Relaxed crystal structures

CdZnS2 (Pna21), relaxed in HSE06:
{"group": "Pna2_1", "cell": {"a": 6.903, "b": 8.012, "c": 6.525}, "sites": [["Cd", "4a", 0.0877, 0.1235, 0], ["Zn", "4a", 0.0783, 0.6259, -0.0001], ["S", "4a", 0.0692, 0.6128, 0.3608], ["S", "4a", 0.0962, 0.1374, 0.3903]]}

Zn2SeS (Pna21), relaxed in HSE06:
{"group": "Pna2_1", "cell": {"a": 6.803, "b": 7.86, "c": 6.44}, "sites": [["Se", "4a", 0.0856, 0.1243, 0], ["S", "4a", 0.0802, 0.6257, -0.0002], ["Zn", "4a", 0.0759, 0.6177, 0.3658], ["Zn", "4a", 0.0916, 0.1323, 0.3831]]}

MgZnSe2 (Pna21), relaxed in HSE06:
{"group": "Pna2_1", "cell": {"a": 7.138, "b": 8.263, "c": 6.72}, "sites": [["Mg", "4a", 0.0865, 0.1236, 0], ["Zn", "4a", 0.0804, 0.6257, 0.0017], ["Se", "4a", 0.0752, 0.619, 0.3701], ["Se", "4a", 0.0904, 0.1315, 0.3841]]}

Zn2NCl (Pna21), relaxed in HSE06:
{"group": "Pna2_1", "cell": {"a": 6.126, "b": 7.57, "c": 6.04}, "sites": [["Cl", "4a", 0.0844, 0.1072, 0], ["N", "4a", 0.0794, 0.6282, -0.0234], ["Zn", "4a", -0.0003, 0.5033, 0.2285], ["Zn", "4a", 0.1089, 0.1668, 0.4636]]}

CuAlSeS (Pna21), relaxed in HSE06:
{"group": "Pna2_1", "cell": {"a": 6.668, "b": 7.724, "c": 6.312}, "sites": [["Cu", "4a", 0.1033, 0.1382, 0], ["Al", "4a", 0.0719, 0.62, 0.0126], ["S", "4a", 0.0695, 0.6209, 0.3738], ["Se", "4a", 0.0898, 0.1238, 0.3865]]}

CdBeSe2 (Pna21), relaxed in HSE06:
{"group": "Pna2_1", "cell": {"a": 6.788, "b": 8.024, "c": 6.516}, "sites": [["Cd", "4a", 0.0892, 0.1225, 0], ["Be", "4a", 0.0715, 0.6258, -0.0014], ["Se", "4a", 0.0532, 0.5981, 0.3427], ["Se", "4a", 0.1097, 0.1521, 0.4045]]}

Mg2TeSe (Pna21), relaxed in HSE06:
{"group": "Pna2_1", "cell": {"a": 7.641, "b": 8.804, "c": 7.107}, "sites": [["Te", "4a", 0.0889, 0.1236, 0], ["Se", "4a", 0.0795, 0.6262, -0.0003], ["Mg", "4a", 0.0697, 0.6131, 0.3634], ["Mg", "4a", 0.0959, 0.1368, 0.3935]]}

MgZnSe2 (P3m1), relaxed in HSE06:
{"group": "P3m1", "cell": {"a": 3.997, "c": 6.558}, "sites": [["Mg", "1a", 0, 0, 0], ["Se", "1b", "1/3", "2/3", 0.1663], ["Zn", "1b", "1/3", "2/3", 0.5318], ["Se", "1c", "2/3", "1/3", 0.6891]]}

CdZnS2 (Pmn21), relaxed in HSE06:
{"group": "Pmn2_1", "cell": {"a": 3.978, "b": 8.03, "c": 5.648}, "sites": [["Cd", "2a", 0, 0.1361, 0], ["Zn", "2a", 0, 0.6164, 0], ["S", "2a", 0, 0.3905, 0.2679], ["S", "2a", 0, 0.8622, 0.2241]]}

CdZnS2 (Pmc21), relaxed in HSE06:
{"group": "Pmc2_1", "cell": {"a": 3.978, "b": 6.955, "c": 6.533}, "sites": [["Cd", "2a", 0, 0.3288, 0], ["Zn", "2b", 0.5, 0.8379, -0.0031], ["S", "2a", 0, 0.3199, 0.3898], ["S", "2b", 0.5, 0.8511, 0.3573]]}
